Relaxed structures: Fm-3m VH2(111) on Pm-3m FeNi3(111)

3 cells of VH2(111) on 1 of FeNi3(111), with [11-2] along [10-1]; the film is strained by −3.2% and −3.2% in the plane and +1.8% along its normal. The learned potential PET-MAD placed the film on the substrate, for up to three pairs of terminations. DFT then relaxed up to 6 Å on each side of the interface, with the rest of the substrate held and the rest of the film rigid, and the same atoms of each slab alone.

The interface (6 Fe, 24 H, 18 Ni and 12 V atoms), relaxed in r2SCAN+rVV10:
60
Lattice="4.9563 0 0 -2.4781 4.2923 0 0 0 33.6" pbc="T T F"
Ni 0 1.431 6.542
Fe 2.478 1.431 6.542
Ni -1.239 3.577 6.542
Ni 1.239 3.577 6.542
Ni 1.239 0.715 8.566
Ni 3.717 0.715 8.566
Fe 0 2.861 8.566
Ni 2.478 2.861 8.566
Fe 0 0 10.589
Ni 2.478 0 10.589
Ni -1.239 2.146 10.589
Ni 1.239 2.146 10.589
Ni 0.006 1.431 12.604
Fe 2.487 1.421 12.601
Ni -1.229 3.573 12.61
Ni 1.254 3.57 12.61
Ni 1.24 0.723 14.613
Ni 3.742 0.71 14.616
Ni 2.516 2.832 14.63
Fe 0.032 2.874 14.647
Ni 2.472 0.04 16.619
Fe 2.494 4.202 16.625
Ni -1.133 2.088 16.673
Ni 1.282 2.133 16.652
H 3.684 0.895 18.07
H -1.256 3.727 18.094
H 1.233 2.275 18.27
V 0.381 0.872 18.938
V 0.415 3.71 18.928
V 2.855 2.313 18.995
H 2.053 0.838 19.629
H -0.434 2.301 19.643
H 2.043 3.745 19.655
H 0.4 0.848 20.804
H 2.882 2.281 20.817
H 0.403 3.711 20.792
V 2.059 0.846 21.487
V -0.421 2.284 21.494
V 2.056 3.71 21.491
H 3.712 0.844 22.157
H 1.231 2.278 22.161
H -1.25 3.709 22.16
H 2.058 0.841 23.325
H -0.42 2.271 23.325
H 2.058 3.702 23.325
V 3.708 0.842 23.969
V 1.23 2.273 23.969
V -1.248 3.704 23.969
H 0.406 0.84 24.624
H 2.884 2.271 24.624
H 0.406 3.701 24.624
H 3.711 0.834 25.781
H 1.233 2.264 25.781
H -1.246 3.695 25.781
V 0.408 0.834 26.382
V 2.886 2.264 26.382
V 0.408 3.695 26.382
H 2.062 0.833 27.217
H -0.416 2.264 27.217
H 2.062 3.694 27.217

The strained slab of Fm-3m VH2(111) alone (24 H and 12 V atoms), relaxed in r2SCAN+rVV10:
36
Lattice="4.9563 0 0 -2.4781 4.2923 0 0 0 22.4" pbc="T T F"
H 3.764 0.85 6.623
H 1.285 2.281 6.622
H -1.193 3.712 6.623
V 0.459 0.849 7.501
V 2.937 2.28 7.501
V 0.459 3.71 7.501
H 2.111 0.849 8.116
H -0.367 2.279 8.116
H 2.111 3.71 8.116
H 0.456 0.846 9.274
H 2.934 2.277 9.274
H 0.456 3.707 9.274
V 2.108 0.846 9.951
V -0.37 2.277 9.951
V 2.108 3.708 9.951
H 3.761 0.847 10.607
H 1.283 2.278 10.607
H -1.196 3.709 10.607
H 2.109 0.846 11.776
H -0.369 2.277 11.776
H 2.109 3.708 11.776
V 3.759 0.848 12.42
V 1.281 2.279 12.42
V -1.197 3.71 12.42
H 0.457 0.846 13.075
H 2.935 2.276 13.075
H 0.457 3.707 13.075
H 3.762 0.84 14.232
H 1.284 2.27 14.232
H -1.194 3.701 14.232
V 0.459 0.839 14.833
V 2.937 2.27 14.833
V 0.459 3.701 14.833
H 2.113 0.839 15.668
H -0.365 2.269 15.668
H 2.113 3.7 15.668
